Relaxed surfaces of CaTa2O4 (Cmcm)

Miller indices refer to the conventional cell with roughly a = 3.4 Å, b = 9.7 Å, c = 10.2 Å. A slab's termination, or an adsorbate's site, needn't be the most stable one. Unless it was free, the lattice is the bulk crystal's, which may come from another functional.

A (111) slab (8 Ca, 32 O and 16 Ta atoms), relaxed in r2SCAN with the first 21 atoms held:
56
Lattice="5.1243 0 0 1.1212 10.6964 0 0 0 26.7941" pbc="T T F"
Ta 5.601 4.862 11.091
O 4.987 6.782 11.467
Ca 5.152 1.358 11.71
Ta 3.526 9.949 11.923
O 4.003 3.913 12.089
Ta 5.601 8.573 12.254
Ca 2.855 6.468 12.468
O 3.019 1.044 12.711
Ta 2.405 2.964 13.087
O 1.181 4.693 13.179
O 1.701 10.045 13.165
O 4.003 8.783 13.615
O 0.58 2.176 14.052
Ta 4.48 3.905 14.144
O 1.181 7.52 14.065
O 3.866 5.825 14.52
Ca 4.031 0.401 14.762
Ta 2.405 8.992 14.976
O 2.882 2.956 15.141
Ta 4.48 7.617 15.307
Ca 1.733 5.512 15.521
O 4.171 4.97 8.082
O 6.013 10.62 8.076
O 3.161 9.204 8.201
O 1.959 3.795 8.251
Ta 0.806 5.312 8.592
Ca 0.827 1.948 8.736
O 1.006 7.368 8.729
Ta 4.311 10.446 9.046
Ta 1.429 9.169 9.341
Ca 3.804 7.237 9.467
O 3.847 1.975 9.638
Ta 3.395 3.904 9.807
O 1.56 0.193 10.239
O 2.348 5.577 10.333
O 5.457 10.222 10.858
O 1.667 3.104 11.062
O 2.27 8.369 11.13
O 1.85 0.099 15.684
O 5.659 9.169 16.038
O 5.399 3.818 16.107
Ta 1.307 2.073 16.21
O 2.939 7.716 16.724
O 5.402 6.63 16.901
O 4.506 1.355 17.139
Ca 4.067 10.041 17.756
Ta 3.146 2.663 18.069
O 3.011 4.684 18.128
Ta 1.25 8.014 18.11
Ca 0.59 4.68 18.313
Ta 3.298 6.738 18.567
O 1.794 9.982 18.552
Ta 0.717 1.256 18.737
O 4.594 8.142 19.014
O 4.897 2.816 19.324
O 2.518 1.482 19.436

A (111) slab (16 Ca, 64 O and 32 Ta atoms), relaxed in r2SCAN with the first 42 atoms held:
112
Lattice="10.2487 0 0 1.1212 10.6964 0 0 0 27.2304" pbc="T T F"
O 4.987 6.782 11.467
O 10.111 6.782 11.467
Ca 5.152 1.358 11.71
Ca 10.276 1.358 11.71
Ta 3.526 9.949 11.923
Ta 8.651 9.949 11.923
O 4.003 3.913 12.089
O 9.127 3.913 12.089
Ta 5.601 8.573 12.254
Ta 10.725 8.573 12.254
Ca 2.855 6.468 12.468
Ca 7.979 6.468 12.468
O 3.019 1.044 12.711
O 8.144 1.044 12.711
Ta 2.405 2.964 13.087
Ta 7.529 2.964 13.087
O 1.181 4.693 13.179
O 6.305 4.693 13.179
O 1.701 10.045 13.165
O 6.825 10.045 13.165
O 4.003 8.783 13.615
O 9.127 8.783 13.615
O 0.58 2.176 14.052
O 5.704 2.176 14.052
Ta 4.48 3.905 14.144
Ta 9.604 3.905 14.144
O 1.181 7.52 14.065
O 6.305 7.52 14.065
O 3.866 5.825 14.52
O 8.99 5.825 14.52
Ca 4.031 0.401 14.762
Ca 9.155 0.401 14.762
Ta 2.405 8.992 14.976
Ta 7.529 8.992 14.976
O 2.882 2.956 15.141
O 8.006 2.956 15.141
Ta 4.48 7.617 15.307
Ta 9.604 7.617 15.307
Ca 1.733 5.512 15.521
Ca 6.858 5.512 15.521
O 1.898 0.087 15.763
O 7.022 0.087 15.763
O 7.945 10.129 7.886
O 9.256 4.898 8.093
O 4.234 4.983 8.089
O 11.153 10.64 8.071
O 1.981 3.805 8.231
O 7.054 3.662 8.289
O 3.157 9.113 8.331
Ca 5.807 1.771 8.528
Ta 0.776 5.277 8.578
Ta 6.01 5.284 8.585
O 6.429 7.361 8.623
Ca 0.919 1.906 8.746
O 0.909 7.336 8.701
Ta 9.417 10.614 9.028
Ta 4.334 10.302 9.241
Ta 1.35 9.129 9.315
Ta 6.781 9.211 9.275
Ca 8.898 7.149 9.503
Ca 3.88 7.204 9.451
O 3.846 1.961 9.624
O 9.027 1.923 9.668
Ta 8.498 3.842 9.826
Ta 3.4 3.897 9.807
O 1.514 0.25 10.27
O 6.694 0.317 10.292
O 7.477 5.536 10.343
O 2.349 5.569 10.318
O 10.538 10.182 10.825
O 5.506 10.182 10.926
O 1.678 3.108 11.076
O 6.818 3.113 11.104
Ta 5.602 4.843 11.086
Ta 10.72 4.836 11.079
O 2.237 8.374 11.099
O 7.357 8.389 11.142
Ta 6.407 2.027 16.144
O 5.191 3.756 16.127
O 5.773 9.177 16.089
O 10.894 9.192 16.132
Ta 1.289 2.033 16.151
O 10.331 3.762 16.155
O 7.624 7.383 16.305
O 2.593 7.384 16.406
O 4.532 1.333 16.887
O 9.66 1.3 16.913
O 5.316 6.553 16.938
O 10.495 6.619 16.961
Ta 3.512 3.027 17.404
Ta 8.609 2.973 17.423
O 2.982 4.947 17.562
O 8.163 4.908 17.606
Ca 4.232 10.416 17.728
Ca 9.251 10.361 17.779
Ta 1.532 8.436 17.915
Ta 8.797 7.264 17.99
Ta 6.35 8.355 17.955
Ta 3.713 6.951 18.202
Ca 0.842 4.964 18.485
O 1.973 10.23 18.529
Ta 6 1.586 18.646
O 6.702 10.205 18.608
Ta 0.985 1.592 18.653
Ca 6.203 5.098 18.702
O 4.956 3.208 18.941
O 9.973 8.453 18.899
O 10.028 3.065 18.999
O 7.776 1.887 19.141
O 2.753 1.971 19.138
O 1.978 6.926 19.159
O 5.186 7.437 19.344

A (131) slab (10 Ca, 40 O and 20 Ta atoms), relaxed in r2SCAN with the first 23 atoms held:
70
Lattice="7.0172 0 0 2.4563 10.4707 0 0 0 25.9086" pbc="T T F"
Ta 4.09 8.398 11.069
O 2.105 8.907 11.567
Ta 7.136 9.416 12.064
O 3.786 4.581 12.39
Ca 5.827 6.095 12.415
O 4.984 9.824 12.36
Ta 1.634 4.086 12.479
O 8.203 6.087 12.453
O 6.665 3.411 12.705
Ta 4.68 2.737 12.932
Ca 0.487 0.727 12.996
O 5.128 0.736 12.958
O 2.528 2.241 13.021
O 3.786 7.47 13.051
Ta 8.651 7.877 13.347
O 6.665 8.386 13.844
Ta 4.68 8.895 14.342
O 2.528 9.302 14.637
O 1.329 4.06 14.667
Ca 3.37 5.574 14.692
O 5.746 5.565 14.73
Ta 6.195 3.565 14.756
O 4.209 2.89 14.983
O 4.726 9.157 6.993
O 8.18 5.401 7.406
Ta 1.776 0.379 7.567
O 2.663 2.114 7.845
O 6.887 0.548 7.908
Ca 3.415 7.208 7.906
O 4.047 4.462 8.305
Ta 6.403 5.295 8.273
O 5.792 7.088 8.292
Ta 1.97 3.964 8.443
Ca 4.991 1.755 8.457
O 6.877 3.273 8.497
O 8.677 8.371 8.775
Ta 5.661 9.035 9.028
Ta 2.424 9.913 9.602
O 7.111 10.277 10.075
Ta 3.731 4.64 10.304
O 5.834 5.044 10.259
Ca 8.161 6.751 10.281
O 2.172 3.186 10.431
O 3.561 6.587 10.367
Ta 6.982 3.274 10.579
O 7.293 1.242 10.732
O 4.834 2.775 10.731
Ca 2.794 1.095 10.838
O 6.186 7.91 10.976
O 2.629 0.222 15.132
Ca 5.07 0.277 15.149
O 7.129 1.743 15.26
Ta 2.213 2.186 15.292
O 8.324 6.955 15.309
Ta 6.245 7.402 15.762
Ta 2.26 8.448 16.582
O 7.268 8.973 16.596
O 4.44 8.536 16.757
O 6.079 3.559 16.907
Ta 3.958 2.891 17.032
O 3.376 4.869 17.077
Ca 7.975 5.181 17.168
O 1.757 2.255 17.297
Ta 4.124 6.617 17.445
O 2.509 10.306 17.38
Ca 2.862 0.004 17.548
Ta 6.531 1.664 17.453
O 6.103 6.432 17.53
O 2.225 7.233 18.042
O 4.813 1.595 18.368

A (112) slab (16 Ca, 64 O and 32 Ta atoms), relaxed in r2SCAN with the first 40 atoms held:
112
Lattice="10.2487 0 0 2.2424 12.0463 0 0 0 25.8907" pbc="T T F"
O 5.704 6.585 11.475
O 10.829 6.585 11.475
O 3.019 8.34 11.464
O 8.144 8.34 11.464
O 2.882 5.25 11.59
O 8.006 5.25 11.59
O 4.003 11.273 11.59
O 9.127 11.273 11.59
O 2.745 2.16 11.716
O 7.869 2.16 11.716
O 5.184 3.915 11.705
O 10.308 3.915 11.705
Ta 2.405 10.103 12.315
Ta 7.529 10.103 12.315
Ca 0.612 1.603 12.604
Ca 5.737 1.603 12.604
O 6.305 11.752 12.842
O 11.429 11.752 12.842
Ta 3.359 3.693 12.931
Ta 8.483 3.693 12.931
Ta 1.284 5.108 12.96
Ta 6.408 5.108 12.96
O 5.704 9.096 13.049
O 10.829 9.096 13.049
Ca 4.031 7.198 13.286
Ca 9.155 7.198 13.286
Ta 4.48 10.745 13.576
Ta 9.604 10.745 13.576
O 4.583 4.886 14.185
O 9.707 4.886 14.185
O 1.898 6.641 14.175
O 7.022 6.641 14.175
O 1.761 3.551 14.301
O 6.885 3.551 14.301
O 2.882 9.574 14.301
O 8.006 9.574 14.301
O 1.623 0.461 14.426
O 6.748 0.461 14.426
O 4.063 2.216 14.416
O 9.187 2.216 14.416
O 4.71 0.405 7.594
O 7.536 1.648 7.572
O 10.156 0.139 7.83
Ca 11.079 10.423 8.003
Ta 5.06 6.835 8.092
Ta 3.24 8.655 8.092
O 1.76 1.692 8.235
Ca 6.586 10.26 8.19
O 3.28 6.221 8.27
O 8.905 10.637 8.309
Ta 3.637 1.645 8.549
Ta 9.215 1.7 8.513
Ta 6.588 0.445 8.737
O 4.154 10.167 8.714
O 6.532 8.005 8.839
O 11.707 8.275 8.805
O 3.823 3.56 9.196
O 9.184 3.644 9.179
O 6.33 5.348 9.206
O 1.132 5.4 9.279
O 9.201 7.122 9.404
Ta 3.495 11.97 9.455
O 5.273 1.384 10.006
Ca 1.602 3.263 9.973
Ca 6.909 3.317 10.015
Ta 2.337 6.808 10.046
Ta 4.436 5.188 10.126
Ta 9.638 5.313 10.155
Ta 7.422 6.774 10.172
O 10.259 1.355 10.298
O 11.883 10.811 10.33
O 6.617 10.637 10.476
Ca 10.188 8.838 10.6
Ca 5.106 8.812 10.707
Ta 3.427 0.372 10.825
Ta 8.388 0.402 10.761
Ta 6.34 8.429 15.066
Ta 11.627 8.399 15.13
Ca 6.903 12.035 15.184
Ca 12.07 12.009 15.291
O 5.392 10.21 15.415
O 9.757 7.446 15.593
O 10.376 10.037 15.561
Ta 2.345 2.027 15.719
Ta 10.378 3.488 15.735
Ta 7.431 1.993 15.844
Ta 5.331 3.613 15.765
Ca 2.858 5.484 15.876
Ca 8.166 5.538 15.918
O 4.494 7.417 15.885
Ta 8.515 8.877 16.436
O 0.566 1.679 16.487
O 8.635 3.401 16.611
O 3.437 3.454 16.685
O 5.944 5.241 16.695
O 10.832 5.157 16.712
O 8.309 0.526 17.085
O 3.235 0.796 17.051
Ta 3.179 8.356 17.154
O 7.856 10.68 17.177
Ta 6.13 7.156 17.341
Ta 10.801 7.101 17.378
O 6.487 2.58 17.621
O 3.104 10.21 17.582
O 8.007 7.109 17.656
Ca 5.424 10.587 17.7
Ta 6.527 0.146 17.798
Ta 4.707 1.966 17.799
Ca 11.18 10.424 17.888
O 9.859 8.662 18.061
O 2.232 7.153 18.319
O 5.057 8.396 18.297

A (130) slab (10 Ca, 40 O and 20 Ta atoms), relaxed in r2SCAN with the first 27 atoms held:
70
Lattice="7.0172 0 0 0 10.2068 0 0 0 26.329" pbc="T T F"
Ca 1.266 7.655 11.3
O 3.642 7.655 11.339
O 6.242 6.174 11.614
O 6.242 9.137 11.614
Ta 4.09 5.71 11.811
Ta 4.09 9.6 11.811
O 2.105 0 12.182
O 2.105 5.103 12.182
Ta 0.119 0.607 12.554
Ta 0.119 4.496 12.554
O 4.984 1.07 12.751
O 4.984 4.033 12.751
O 0.567 2.552 13.025
Ca 2.943 2.552 13.064
Ca 5.827 7.655 13.636
O 1.185 7.655 13.675
O 3.786 6.174 13.95
O 3.786 9.137 13.95
Ta 1.634 5.71 14.147
Ta 1.634 9.6 14.147
O 6.665 0 14.518
O 6.665 5.103 14.518
Ta 4.68 0.607 14.89
Ta 4.68 4.496 14.89
O 2.528 1.07 15.087
O 2.528 4.033 15.087
O 5.128 2.552 15.361
O 6.646 0.454 7.899
O 6.646 4.649 7.899
Ca 0.554 2.552 8.12
O 4.673 6.187 8.08
O 4.673 9.123 8.08
O 2.461 1.168 8.242
O 2.461 3.936 8.242
Ta 4.386 0.728 8.34
Ta 4.386 4.375 8.34
O 5.129 2.552 8.543
Ca 3.271 7.655 8.937
Ta 6.495 5.751 9.379
O 6.366 7.655 9.37
Ta 6.495 9.559 9.379
O 1.467 6.14 9.637
O 1.467 9.171 9.637
Ta 2.38 0.676 10.165
Ta 2.38 4.427 10.165
O 0.217 1.075 10.513
O 0.217 4.028 10.513
O 2.713 2.552 10.843
Ca 5.365 2.552 10.834
Ca 0.51 2.552 15.367
Ca 3.409 7.655 15.838
O 6.022 7.655 15.969
O 1.347 6.134 16.239
O 1.347 9.176 16.239
Ta 6.218 5.69 16.561
Ta 6.218 9.62 16.561
Ta 2.323 0.645 17.164
O 4.482 0.6 17.176
O 0.35 1.056 17.227
O 0.35 4.048 17.227
Ta 2.323 4.459 17.164
O 4.482 4.503 17.176
O 2.681 2.552 17.624
Ca 5.403 2.552 17.797
Ca 0.805 7.655 18.36
O 5.936 6.194 18.494
O 5.936 9.117 18.494
Ta 3.98 6.22 18.629
Ta 3.98 9.09 18.629
O 2.956 7.655 19.478
